Relaxed structures from a DFT study of N on Ga's site in GaN (P63mc)

They can include metastable forms and reference structures, such as a clean host or a free molecule. Learned potentials proposed many of the starting structures, and made any amorphous part.

A periodic cell (Ga149N151, charge +2), relaxed in r2SCAN:
300
Lattice="15.919 0 0 -7.9595 13.7863 0 0 0 15.5531" pbc="T T T"
Ga -0.013 1.831 0.002
Ga 3.163 1.821 0.009
Ga 6.348 1.792 0.021
Ga 9.549 1.818 0.008
Ga 12.731 1.836 0.002
Ga -1.597 4.59 0.002
Ga 1.566 4.587 0.009
Ga 4.724 4.566 0.032
Ga 11.155 4.597 0.013
Ga -0.003 7.355 0.003
Ga 3.134 7.359 0.021
Ga 9.787 7.489 0.031
Ga 1.586 10.114 0.005
Ga 4.757 10.118 0.008
Ga 7.967 10.12 0.013
Ga -6.376 12.866 0.002
Ga -3.184 12.864 0.003
Ga 0 12.861 0.005
Ga 3.181 12.866 0.001
Ga 6.363 12.865 0.002
N 7.948 4.614 1.88
N 6.378 7.334 1.88
N -3.184 7.354 1.943
N 9.547 7.351 1.913
N -4.775 10.11 1.943
N -1.59 10.112 1.948
N -0.007 1.835 1.953
N 3.178 1.833 1.957
N 6.365 1.837 1.96
N 9.545 1.843 1.951
N 12.729 1.837 1.952
N -1.599 4.594 1.952
N 1.584 4.593 1.957
N 4.763 4.588 1.962
N 11.139 4.595 1.951
N 0.001 7.353 1.953
N 3.181 7.351 1.96
N 1.594 10.11 1.955
N 4.776 10.103 1.951
N 7.957 10.108 1.951
N -6.373 12.863 1.952
N -3.184 12.868 1.953
N 0.001 12.87 1.955
N 3.183 12.868 1.952
N 6.363 12.863 1.952
Ga 1.582 0.915 2.597
Ga 4.768 0.916 2.604
Ga 7.958 0.916 2.603
Ga 11.141 0.918 2.599
Ga 14.321 0.916 2.595
Ga -0.009 3.671 2.597
Ga 3.166 3.666 2.607
Ga 6.358 3.674 2.588
Ga 9.547 3.679 2.579
Ga 12.736 3.67 2.599
Ga -1.589 6.431 2.595
Ga 1.585 6.429 2.604
Ga 4.769 6.427 2.588
Ga 7.955 6.431 2.57
Ga 11.161 6.423 2.596
Ga -3.178 9.195 2.59
Ga 0 9.192 2.595
Ga 3.18 9.192 2.603
Ga 6.367 9.187 2.579
Ga 9.551 9.213 2.596
Ga -1.591 11.948 2.595
Ga 1.592 11.949 2.598
Ga 4.773 11.947 2.599
Ga -4.777 11.953 2.595
Ga 7.954 11.953 2.599
N 1.587 0.917 4.547
N 14.321 0.916 4.547
N -0.005 3.674 4.547
N 6.371 3.682 4.536
N 9.542 3.683 4.529
N 12.729 3.676 4.547
N -1.59 6.433 4.542
N 4.782 6.434 4.536
N 7.962 6.435 4.515
N 11.144 6.434 4.535
N -3.181 9.193 4.538
N 0.002 9.191 4.545
N 6.368 9.18 4.529
N 9.552 9.192 4.535
N 1.593 11.949 4.549
N 7.956 11.943 4.547
N -4.776 11.95 4.542
N -1.591 11.951 4.545
N 4.776 0.923 4.551
N 7.959 0.924 4.553
N 11.137 0.921 4.55
N 3.182 3.676 4.554
N 1.594 6.432 4.551
N 3.187 9.189 4.553
N 4.774 11.943 4.55
Ga -0.006 1.835 5.186
Ga 3.178 1.834 5.188
Ga 6.367 1.841 5.188
Ga 9.549 1.845 5.19
Ga 12.732 1.837 5.19
Ga -1.596 4.596 5.186
Ga 1.585 4.593 5.188
Ga 4.774 4.595 5.185
Ga 7.959 4.598 5.18
Ga 11.138 4.594 5.184
Ga -3.178 7.357 5.181
Ga 0 7.355 5.186
Ga 3.186 7.351 5.188
Ga 6.369 7.351 5.18
Ga 9.557 7.357 5.172
Ga -4.769 10.114 5.181
Ga -1.589 10.112 5.184
Ga 1.592 10.111 5.188
Ga 4.78 10.106 5.19
Ga 7.955 10.107 5.184
Ga -6.37 12.865 5.186
Ga -3.182 12.867 5.186
Ga 0.001 12.868 5.188
Ga 3.183 12.867 5.191
Ga 6.364 12.866 5.19
N -0.006 1.835 7.138
N 3.179 1.835 7.139
N 12.731 1.839 7.142
N 6.368 1.85 7.146
N -1.597 4.596 7.137
N 1.587 4.594 7.139
N 4.776 4.596 7.146
N 7.957 4.604 7.136
N 11.133 4.595 7.139
N 3.194 7.348 7.146
N 6.373 7.347 7.136
N -3.177 7.357 7.128
N 0.005 7.354 7.137
N 9.564 7.36 7.116
N -4.769 10.115 7.128
N -1.586 10.114 7.135
N 1.599 10.111 7.14
N 7.954 10.102 7.139
N -6.37 12.863 7.137
N -3.18 12.872 7.137
N 0.004 12.873 7.14
N 3.187 12.869 7.146
N 6.365 12.864 7.142
N 9.55 1.854 7.15
N 4.788 10.101 7.15
Ga 7.983 6.448 7.748
Ga 1.585 0.915 7.773
Ga 4.773 0.921 7.773
Ga 7.96 0.922 7.777
Ga 11.141 0.923 7.782
Ga 14.323 0.917 7.777
Ga -0.008 3.673 7.773
Ga 3.174 3.671 7.77
Ga 6.37 3.684 7.78
Ga 9.543 3.69 7.79
Ga 12.731 3.678 7.774
Ga -1.589 6.435 7.773
Ga 1.592 6.431 7.773
Ga 4.783 6.432 7.78
Ga 11.154 6.44 7.769
Ga -3.178 9.195 7.773
Ga 0.003 9.193 7.775
Ga 3.187 9.191 7.777
Ga 6.375 9.178 7.79
Ga 9.562 9.198 7.769
Ga 1.593 11.949 7.778
Ga 4.777 11.945 7.782
Ga 7.958 11.944 7.774
Ga -4.773 11.951 7.773
Ga -1.589 11.951 7.775
N 1.583 0.914 9.728
N 4.778 0.932 9.73
N 7.96 0.929 9.734
N 11.129 0.929 9.742
N 14.317 0.914 9.732
N -0.009 3.672 9.728
N 3.172 3.67 9.726
N 12.724 3.678 9.73
N -1.58 6.434 9.724
N 1.604 6.43 9.73
N 11.166 6.438 9.708
N 8.01 6.463 9.7
N -3.173 9.197 9.724
N 0.009 9.193 9.729
N 3.192 9.187 9.734
N 9.566 9.209 9.708
N 1.594 11.95 9.733
N 4.777 11.931 9.742
N 7.954 11.938 9.73
N -4.769 11.959 9.724
N -1.586 11.956 9.729
N 6.376 3.701 9.764
N 9.515 3.713 9.784
N 4.801 6.429 9.764
N 6.381 9.142 9.784
Ga 7.936 4.683 10.344
Ga 6.431 7.289 10.344
Ga -0.009 1.833 10.365
Ga 3.172 1.828 10.36
Ga 6.37 1.842 10.356
Ga 12.73 1.841 10.367
Ga 9.54 1.857 10.374
Ga -1.598 4.599 10.36
Ga 1.577 4.591 10.36
Ga 4.748 4.58 10.361
Ga 11.147 4.62 10.361
Ga -3.169 7.36 10.364
Ga 0.007 7.356 10.36
Ga 3.187 7.354 10.356
Ga 9.604 7.383 10.41
Ga -4.763 10.12 10.364
Ga -1.584 10.115 10.363
Ga 1.597 10.112 10.366
Ga 4.785 10.091 10.374
Ga 7.982 10.102 10.361
Ga -6.368 12.861 10.36
Ga -3.178 12.872 10.36
Ga 0.004 12.871 10.366
Ga 3.184 12.868 10.367
Ga 6.368 12.862 10.367
N -0.013 1.831 12.32
N 3.168 1.82 12.318
N 12.724 1.844 12.323
N 6.372 1.856 12.317
N 9.515 1.914 12.336
N -1.603 4.596 12.316
N 1.567 4.591 12.318
N 4.71 4.558 12.322
N 11.133 4.622 12.319
N 3.201 7.349 12.317
N -3.136 7.36 12.317
N 0.02 7.358 12.316
N 9.657 7.414 12.281
N 4.822 10.041 12.336
N -4.746 10.148 12.317
N -1.572 10.122 12.318
N 1.612 10.111 12.323
N 7.977 10.089 12.319
N -6.373 12.858 12.316
N -3.17 12.882 12.316
N 0.01 12.885 12.323
N 3.188 12.87 12.325
N 6.367 12.855 12.323
N 7.766 4.927 12.47
N 6.558 7.02 12.47
Ga 11.136 6.486 12.914
Ga -3.171 9.199 12.94
Ga 9.593 9.158 12.914
Ga 1.571 0.903 12.958
Ga 4.76 0.911 12.959
Ga 7.958 0.926 12.97
Ga 11.135 0.934 12.958
Ga 14.315 0.912 12.959
Ga 3.113 3.636 12.968
Ga 6.229 3.623 13
Ga -0.025 3.666 12.958
Ga 9.592 3.737 13.001
Ga 12.731 3.683 12.958
Ga 4.66 6.341 13
Ga -1.576 6.436 12.95
Ga 1.576 6.424 12.959
Ga 0.009 9.195 12.957
Ga 3.189 9.187 12.97
Ga 6.44 9.197 13.001
Ga 4.784 11.934 12.958
Ga 7.963 11.942 12.957
Ga -4.766 11.961 12.95
Ga -1.584 11.955 12.957
Ga 1.595 11.95 12.961
N 7.389 6.105 13.121
N 7.61 6.232 14.405
N 1.577 0.911 14.911
N 4.76 0.914 14.91
N 7.952 0.921 14.918
N 11.134 0.921 14.909
N 14.315 0.913 14.912
N 6.31 3.638 14.918
N -0.015 3.668 14.911
N 3.155 3.66 14.916
N 9.547 3.684 14.917
N 12.724 3.676 14.911
N -1.582 6.424 14.908
N 1.579 6.424 14.91
N 4.713 6.403 14.918
N 11.162 6.423 14.895
N -3.181 9.193 14.905
N 0.003 9.189 14.911
N 3.181 9.184 14.918
N 6.372 9.183 14.917
N 9.551 9.213 14.895
N 1.591 11.948 14.914
N 4.772 11.94 14.909
N 7.953 11.939 14.911
N -4.779 11.962 14.908
N -1.592 11.952 14.911
Ga 7.924 4.496 15.502
Ga -3.139 7.361 15.546
Ga 6.263 7.373 15.502
Ga -4.746 10.146 15.546
Ga -1.585 10.114 15.549

A periodic cell (Ga149N151, charge +1, net moment 1 μB), relaxed in r2SCAN:
300
Lattice="15.919 0 0 -7.9595 13.7863 0 0 0 15.5531" pbc="T T T"
Ga 3.108 1.881 0.021
Ga 12.808 1.881 0.021
Ga -1.593 4.51 0.021
Ga 1.59 4.51 0.021
Ga 4.779 4.598 0.003
Ga 7.958 4.593 0
Ga 11.138 4.598 0.003
Ga -0.001 7.333 0.005
Ga 6.364 7.354 0
Ga 9.553 7.354 0
Ga -1.593 10.11 0.001
Ga 1.591 10.11 0.001
Ga 7.958 10.105 0.003
Ga -6.443 12.911 0.021
Ga -3.203 12.877 0.005
Ga -0.001 12.868 0.001
Ga 3.2 12.877 0.005
Ga 6.44 12.911 0.021
N 6.36 1.836 1.947
N 9.556 1.836 1.947
N -3.18 7.349 1.947
N 3.178 7.349 1.947
N -4.778 10.116 1.947
N 4.776 10.116 1.947
N 3.166 1.835 1.95
N 12.751 1.835 1.95
N -1.582 4.583 1.95
N 1.579 4.583 1.95
N 4.768 4.592 1.953
N 7.958 4.594 1.951
N 11.148 4.592 1.953
N -0.001 7.35 1.952
N 6.365 7.354 1.951
N 9.552 7.354 1.951
N -1.593 10.111 1.951
N 1.59 10.111 1.951
N 7.958 10.117 1.953
N -6.375 12.884 1.95
N -3.187 12.869 1.952
N -0.001 12.867 1.951
N 3.185 12.869 1.952
N 6.372 12.884 1.95
N -0.001 1.838 2.136
Ga 1.578 0.926 2.618
Ga 4.77 0.919 2.589
Ga 7.958 0.919 2.587
Ga 11.146 0.919 2.589
Ga 14.338 0.926 2.618
Ga -0.001 3.663 2.618
Ga 3.18 3.675 2.603
Ga 6.366 3.675 2.592
Ga 9.551 3.675 2.592
Ga 12.737 3.675 2.603
Ga -1.59 6.43 2.589
Ga 1.588 6.43 2.589
Ga 4.773 6.434 2.592
Ga 7.958 6.434 2.592
Ga 11.143 6.434 2.592
Ga -3.185 9.191 2.587
Ga -0.001 9.191 2.593
Ga 3.182 9.191 2.587
Ga 6.366 9.192 2.592
Ga 9.551 9.192 2.592
Ga -1.593 11.948 2.593
Ga 1.591 11.948 2.593
Ga -4.779 11.952 2.589
Ga 4.776 11.952 2.589
Ga 7.958 11.952 2.603
N 4.775 0.921 4.54
N 7.958 0.92 4.54
N 11.141 0.921 4.54
N 3.183 3.677 4.547
N 6.366 3.676 4.544
N 9.55 3.676 4.544
N 12.734 3.677 4.547
N -1.595 6.434 4.54
N 1.592 6.434 4.54
N 4.774 6.434 4.544
N 7.958 6.434 4.544
N 11.142 6.434 4.544
N -3.186 9.191 4.54
N -0.001 9.19 4.544
N 3.183 9.191 4.54
N 6.366 9.191 4.544
N 9.55 9.191 4.544
N -4.778 11.947 4.54
N -1.594 11.949 4.544
N 1.591 11.949 4.544
N 4.775 11.947 4.54
N 7.958 11.948 4.547
N 1.604 0.912 4.574
N 14.313 0.912 4.574
N -0.001 3.692 4.574
Ga -0.001 1.838 5.176
Ga 3.189 1.839 5.192
Ga 6.368 1.838 5.183
Ga 9.549 1.838 5.183
Ga 12.727 1.839 5.192
Ga -1.597 4.601 5.192
Ga 1.594 4.601 5.192
Ga 4.777 4.597 5.186
Ga 7.958 4.596 5.184
Ga 11.14 4.597 5.185
Ga -3.185 7.354 5.183
Ga -0.001 7.352 5.182
Ga 3.183 7.354 5.183
Ga 6.366 7.353 5.184
Ga 9.55 7.353 5.184
Ga -4.776 10.109 5.183
Ga -1.594 10.11 5.183
Ga 1.591 10.11 5.183
Ga 4.773 10.109 5.183
Ga 7.958 10.108 5.185
Ga -6.366 12.862 5.192
Ga -3.186 12.868 5.182
Ga -0.001 12.868 5.183
Ga 3.183 12.868 5.182
Ga 6.363 12.862 5.192
N -0.001 1.838 7.138
N 3.191 1.842 7.141
N 6.368 1.838 7.137
N 9.549 1.838 7.137
N 12.726 1.842 7.141
N -1.601 4.601 7.141
N 1.598 4.601 7.141
N 4.776 4.597 7.139
N 7.958 4.595 7.137
N 11.14 4.597 7.139
N -3.185 7.354 7.137
N -0.001 7.352 7.137
N 3.183 7.354 7.137
N 6.366 7.353 7.137
N 9.55 7.353 7.137
N -4.776 10.109 7.137
N -1.594 10.11 7.137
N 1.591 10.11 7.137
N 4.773 10.109 7.137
N 7.958 10.108 7.139
N -6.368 12.858 7.141
N -3.186 12.868 7.137
N -0.001 12.868 7.137
N 3.183 12.868 7.137
N 6.365 12.858 7.141
Ga 1.597 0.915 7.755
Ga 4.779 0.918 7.778
Ga 7.958 0.919 7.777
Ga 11.138 0.918 7.778
Ga 14.319 0.915 7.755
Ga -0.001 3.684 7.755
Ga 3.186 3.679 7.777
Ga 6.368 3.676 7.776
Ga 9.549 3.676 7.776
Ga 12.73 3.679 7.777
Ga -1.595 6.438 7.778
Ga 1.592 6.438 7.778
Ga 4.774 6.435 7.776
Ga 7.958 6.434 7.775
Ga 11.142 6.435 7.776
Ga -3.185 9.191 7.777
Ga -0.001 9.192 7.775
Ga 3.182 9.191 7.777
Ga 6.365 9.19 7.776
Ga 9.551 9.19 7.776
Ga -4.774 11.945 7.778
Ga -1.593 11.948 7.775
Ga 1.59 11.948 7.775
Ga 4.771 11.945 7.778
Ga 7.958 11.944 7.777
N 1.601 0.913 9.708
N 4.776 0.919 9.734
N 7.958 0.92 9.734
N 11.141 0.919 9.734
N 14.316 0.913 9.708
N -0.001 3.688 9.708
N 3.183 3.677 9.735
N 6.366 3.675 9.732
N 9.55 3.675 9.732
N 12.734 3.677 9.735
N -1.593 6.435 9.734
N 1.591 6.435 9.734
N 4.773 6.435 9.732
N 7.958 6.434 9.73
N 11.143 6.435 9.732
N -3.186 9.191 9.734
N -0.001 9.191 9.731
N 3.183 9.191 9.734
N 6.365 9.192 9.732
N 9.551 9.192 9.732
N -4.776 11.948 9.734
N -1.593 11.948 9.731
N 1.591 11.948 9.731
N 4.773 11.948 9.734
N 7.958 11.948 9.735
Ga -0.001 1.838 10.277
Ga 3.183 1.837 10.357
Ga 6.367 1.838 10.372
Ga 9.55 1.838 10.372
Ga 12.734 1.837 10.357
Ga -1.592 4.597 10.357
Ga 1.589 4.597 10.357
Ga 4.777 4.597 10.366
Ga 7.958 4.596 10.367
Ga 11.139 4.597 10.366
Ga -3.185 7.353 10.372
Ga -0.001 7.355 10.369
Ga 3.182 7.353 10.372
Ga 6.366 7.353 10.367
Ga 9.55 7.353 10.367
Ga -4.776 10.11 10.372
Ga -1.593 10.11 10.369
Ga 1.59 10.11 10.369
Ga 4.774 10.11 10.372
Ga 7.958 10.107 10.366
Ga -6.368 12.868 10.357
Ga -3.183 12.866 10.369
Ga -0.001 12.867 10.369
Ga 3.181 12.866 10.369
Ga 6.365 12.868 10.357
N -0.001 1.838 12.207
N 3.165 1.835 12.326
N 6.358 1.835 12.331
N 9.558 1.835 12.331
N 12.751 1.835 12.326
N -1.582 4.582 12.326
N 1.579 4.582 12.326
N 4.772 4.594 12.322
N 7.958 4.594 12.323
N 11.144 4.594 12.322
N -3.178 7.348 12.331
N -0.001 7.349 12.325
N 3.175 7.348 12.331
N 6.365 7.354 12.323
N 9.551 7.354 12.323
N -4.778 10.119 12.331
N -1.593 10.11 12.324
N 1.59 10.11 12.324
N 4.775 10.119 12.331
N 7.958 10.113 12.322
N -6.375 12.884 12.326
N -3.189 12.869 12.325
N -0.001 12.867 12.324
N 3.186 12.869 12.325
N 6.372 12.884 12.326
Ga 1.544 0.946 12.889
Ga 14.373 0.946 12.889
Ga -0.001 3.622 12.889
Ga 3.184 3.678 12.949
Ga 12.732 3.678 12.949
Ga 7.958 11.946 12.949
Ga 4.761 0.919 12.96
Ga 7.958 0.918 12.962
Ga 11.156 0.919 12.96
Ga 6.366 3.676 12.959
Ga 9.55 3.676 12.959
Ga -1.586 6.422 12.96
Ga 1.583 6.422 12.96
Ga 4.774 6.434 12.959
Ga 7.958 6.434 12.961
Ga 11.142 6.434 12.959
Ga -3.184 9.192 12.962
Ga -0.001 9.189 12.96
Ga 3.181 9.192 12.962
Ga 6.366 9.191 12.959
Ga 9.55 9.191 12.959
Ga -1.595 11.949 12.96
Ga 1.592 11.949 12.96
Ga -4.783 11.961 12.96
Ga 4.781 11.961 12.96
N 4.692 0.933 14.918
N 7.958 0.923 14.917
N 11.224 0.933 14.918
N 1.256 1.112 14.89
N 14.66 1.112 14.89
N -0.001 3.29 14.891
N 3.182 3.676 14.903
N 6.361 3.674 14.913
N 9.555 3.674 14.913
N 12.735 3.676 14.903
N -1.564 6.356 14.918
N 1.561 6.356 14.918
N 4.77 6.431 14.913
N 7.958 6.434 14.915
N 11.146 6.431 14.913
N -3.188 9.189 14.917
N -0.001 9.176 14.916
N 3.186 9.189 14.917
N 6.367 9.196 14.913
N 9.549 9.196 14.913
N 7.958 11.949 14.903
N -4.83 12.013 14.918
N -1.606 11.956 14.916
N 1.603 11.956 14.916
N 4.827 12.013 14.918
N -0.001 1.838 15.255
Ga 6.344 1.839 15.551
Ga 9.573 1.839 15.551
Ga -3.174 7.333 15.551
Ga 3.172 7.333 15.551
Ga -4.789 10.129 15.551
Ga 4.786 10.129 15.551

A periodic cell (Ga149N151), relaxed in r2SCAN:
300
Lattice="15.919 0 0 -7.9595 13.7863 0 0 0 15.5531" pbc="T T T"
Ga 3.084 1.868 0.013
Ga 12.832 1.868 0.013
Ga -1.569 4.496 0.013
Ga 1.567 4.496 0.013
Ga 4.769 4.592 0.003
Ga 7.958 4.592 0.001
Ga 11.148 4.592 0.003
Ga -0.001 7.329 0.003
Ga 6.363 7.355 0.001
Ga 9.554 7.355 0.001
Ga -1.594 10.11 0.002
Ga 1.592 10.11 0.002
Ga 7.958 10.117 0.003
Ga -6.443 12.938 0.013
Ga -3.206 12.879 0.003
Ga -0.001 12.868 0.002
Ga 3.203 12.879 0.003
Ga 6.441 12.938 0.013
N 3.166 1.833 1.948
N 6.361 1.836 1.947
N 9.556 1.836 1.947
N 12.751 1.833 1.948
N -1.58 4.584 1.948
N 1.577 4.584 1.948
N -3.181 7.349 1.947
N 3.178 7.349 1.947
N -4.778 10.116 1.947
N 4.775 10.116 1.947
N -6.373 12.885 1.948
N 6.37 12.885 1.948
N 4.767 4.591 1.954
N 7.958 4.594 1.952
N 11.15 4.591 1.954
N -0.001 7.351 1.952
N 6.365 7.354 1.952
N 9.552 7.354 1.952
N -1.592 10.111 1.952
N 1.59 10.111 1.952
N 7.958 10.119 1.954
N -3.187 12.869 1.952
N -0.001 12.866 1.952
N 3.185 12.869 1.952
N -0.001 1.838 2.432
Ga 1.578 0.927 2.648
Ga 4.765 0.922 2.587
Ga 7.958 0.92 2.586
Ga 11.152 0.922 2.587
Ga 14.338 0.927 2.648
Ga -0.001 3.662 2.648
Ga 3.17 3.669 2.6
Ga 6.363 3.675 2.591
Ga 9.553 3.675 2.591
Ga 12.746 3.669 2.6
Ga -1.59 6.424 2.587
Ga 1.588 6.424 2.587
Ga 4.771 6.432 2.591
Ga 7.958 6.434 2.591
Ga 11.145 6.432 2.591
Ga -3.186 9.191 2.586
Ga -0.001 9.189 2.592
Ga 3.183 9.191 2.586
Ga 6.367 9.195 2.591
Ga 9.55 9.195 2.591
Ga -1.595 11.949 2.592
Ga 1.593 11.949 2.592
Ga -4.784 11.955 2.587
Ga 4.781 11.955 2.587
Ga 7.958 11.962 2.6
N 4.785 0.92 4.54
N 7.958 0.919 4.539
N 11.132 0.92 4.54
N 3.183 3.677 4.55
N 6.368 3.677 4.543
N 9.549 3.677 4.543
N 12.734 3.677 4.55
N -1.599 6.442 4.54
N 1.597 6.442 4.54
N 4.775 6.435 4.543
N 7.958 6.434 4.544
N 11.141 6.435 4.543
N -3.185 9.191 4.539
N -0.001 9.192 4.544
N 3.183 9.191 4.539
N 6.366 9.19 4.543
N 9.551 9.19 4.543
N -4.773 11.939 4.54
N -1.593 11.948 4.544
N 1.59 11.948 4.544
N 4.77 11.939 4.54
N 7.958 11.948 4.55
N 1.647 0.887 4.615
N 14.269 0.887 4.615
N -0.001 3.742 4.615
Ga -0.001 1.838 5.073
Ga 3.2 1.837 5.204
Ga 6.37 1.837 5.182
Ga 9.547 1.837 5.182
Ga 12.717 1.837 5.204
Ga -1.601 4.611 5.204
Ga 1.598 4.611 5.204
Ga 4.775 4.596 5.183
Ga 7.958 4.596 5.183
Ga 11.142 4.596 5.183
Ga -3.186 7.356 5.182
Ga -0.001 7.351 5.18
Ga 3.184 7.356 5.182
Ga 6.366 7.353 5.183
Ga 9.55 7.353 5.183
Ga -4.774 10.107 5.182
Ga -1.594 10.11 5.182
Ga 1.591 10.11 5.182
Ga 4.772 10.107 5.182
Ga 7.958 10.11 5.183
Ga -6.359 12.853 5.204
Ga -3.187 12.868 5.18
Ga -0.001 12.868 5.182
Ga 3.185 12.868 5.18
Ga 6.357 12.853 5.204
N -0.001 1.838 7.098
N 6.37 1.838 7.138
N 9.547 1.838 7.138
N 4.78 4.599 7.138
N 7.958 4.596 7.138
N 11.136 4.599 7.138
N -3.187 7.356 7.138
N -0.001 7.353 7.136
N 3.184 7.356 7.138
N 6.367 7.353 7.138
N 9.55 7.353 7.138
N -4.775 10.107 7.138
N -1.594 10.11 7.137
N 1.591 10.11 7.137
N 4.773 10.107 7.138
N 7.958 10.103 7.138
N -3.185 12.867 7.136
N -0.001 12.868 7.137
N 3.182 12.867 7.136
N 3.2 1.846 7.152
N 12.717 1.846 7.152
N -1.609 4.606 7.152
N 1.606 4.606 7.152
N -6.367 12.849 7.152
N 6.365 12.849 7.152
Ga 1.588 0.921 7.733
Ga 14.329 0.921 7.733
Ga -0.001 3.673 7.733
Ga 4.78 0.918 7.78
Ga 7.958 0.919 7.778
Ga 11.137 0.918 7.78
Ga 3.19 3.681 7.781
Ga 6.368 3.676 7.776
Ga 9.549 3.676 7.776
Ga 12.727 3.681 7.781
Ga -1.595 6.439 7.78
Ga 1.592 6.439 7.78
Ga 4.775 6.435 7.776
Ga 7.958 6.434 7.776
Ga 11.142 6.435 7.776
Ga -3.185 9.191 7.778
Ga -0.001 9.191 7.774
Ga 3.183 9.191 7.778
Ga 6.365 9.19 7.776
Ga 9.552 9.19 7.776
Ga -4.773 11.944 7.78
Ga -1.593 11.948 7.774
Ga 1.591 11.948 7.774
Ga 4.771 11.944 7.78
Ga 7.958 11.94 7.781
N 1.601 0.913 9.693
N 4.779 0.917 9.734
N 7.958 0.92 9.735
N 11.137 0.917 9.734
N 14.316 0.913 9.693
N -0.001 3.688 9.693
N 3.186 3.679 9.734
N 6.367 3.675 9.733
N 9.55 3.675 9.733
N 12.73 3.679 9.734
N -1.593 6.439 9.734
N 1.591 6.439 9.734
N 4.774 6.435 9.733
N 7.958 6.434 9.732
N 11.143 6.435 9.733
N -3.185 9.191 9.735
N -0.001 9.192 9.731
N 3.183 9.191 9.735
N 6.365 9.191 9.733
N 9.552 9.191 9.733
N -4.772 11.946 9.734
N -1.592 11.948 9.731
N 1.59 11.948 9.731
N 4.77 11.946 9.734
N 7.958 11.944 9.734
Ga -0.001 1.838 10.268
Ga 3.18 1.836 10.349
Ga 12.737 1.836 10.349
Ga -1.59 4.595 10.349
Ga 1.587 4.595 10.349
Ga -6.368 12.871 10.349
Ga 6.365 12.871 10.349
Ga 6.366 1.837 10.374
Ga 9.551 1.837 10.374
Ga 4.776 4.597 10.369
Ga 7.958 4.595 10.369
Ga 11.141 4.597 10.369
Ga -3.184 7.353 10.374
Ga -0.001 7.355 10.371
Ga 3.182 7.353 10.374
Ga 6.366 7.353 10.369
Ga 9.551 7.353 10.369
Ga -4.776 10.111 10.374
Ga -1.593 10.11 10.37
Ga 1.59 10.11 10.37
Ga 4.774 10.111 10.374
Ga 7.958 10.108 10.369
Ga -3.183 12.866 10.371
Ga -0.001 12.867 10.37
Ga 3.181 12.866 10.371
N -0.001 1.838 12.191
N 3.169 1.837 12.312
N 6.36 1.835 12.332
N 9.557 1.835 12.332
N 12.747 1.837 12.312
N -1.585 4.585 12.312
N 1.583 4.585 12.312
N 4.773 4.595 12.323
N 7.958 4.594 12.325
N 11.144 4.595 12.323
N -3.179 7.349 12.332
N -0.001 7.35 12.325
N 3.176 7.349 12.332
N 6.365 7.354 12.325
N 9.551 7.354 12.325
N -4.777 10.118 12.332
N -1.593 10.11 12.325
N 1.59 10.11 12.325
N 4.775 10.118 12.332
N 7.958 10.112 12.323
N -6.374 12.88 12.312
N -3.188 12.869 12.325
N -0.001 12.867 12.325
N 3.185 12.869 12.325
N 6.372 12.88 12.312
Ga 1.543 0.947 12.887
Ga 14.373 0.947 12.887
Ga -0.001 3.622 12.887
Ga 3.179 3.674 12.946
Ga 12.738 3.674 12.946
Ga 7.958 11.953 12.946
Ga 4.756 0.921 12.959
Ga 7.958 0.918 12.964
Ga 11.16 0.921 12.959
Ga 6.365 3.676 12.962
Ga 9.552 3.676 12.962
Ga -1.585 6.417 12.959
Ga 1.583 6.417 12.959
Ga 4.773 6.433 12.962
Ga 7.958 6.434 12.963
Ga 11.143 6.433 12.962
Ga -3.184 9.191 12.964
Ga -0.001 9.188 12.962
Ga 3.182 9.191 12.964
Ga 6.367 9.193 12.962
Ga 9.55 9.193 12.962
Ga -1.596 11.95 12.962
Ga 1.593 11.95 12.962
Ga -4.787 11.963 12.959
Ga 4.785 11.963 12.959
N 4.694 0.933 14.917
N 7.958 0.924 14.918
N 11.223 0.933 14.917
N 1.287 1.094 14.852
N 14.629 1.094 14.852
N -0.001 3.326 14.852
N 3.177 3.673 14.901
N 6.36 3.675 14.914
N 9.556 3.675 14.914
N 12.74 3.673 14.901
N -1.565 6.357 14.917
N 1.563 6.357 14.917
N 4.77 6.429 14.914
N 7.958 6.434 14.916
N 11.146 6.429 14.914
N -3.189 9.189 14.918
N -0.001 9.177 14.917
N 3.186 9.189 14.918
N 6.368 9.197 14.914
N 9.548 9.197 14.914
N -4.83 12.011 14.917
N -1.606 11.956 14.917
N 1.603 11.956 14.917
N 4.827 12.011 14.917
N 7.958 11.955 14.901
N -0.001 1.838 15.318
Ga 6.339 1.838 15.551
Ga 9.577 1.838 15.551
Ga -3.171 7.33 15.551
Ga 3.169 7.33 15.551
Ga -4.79 10.134 15.551
Ga 4.788 10.134 15.551
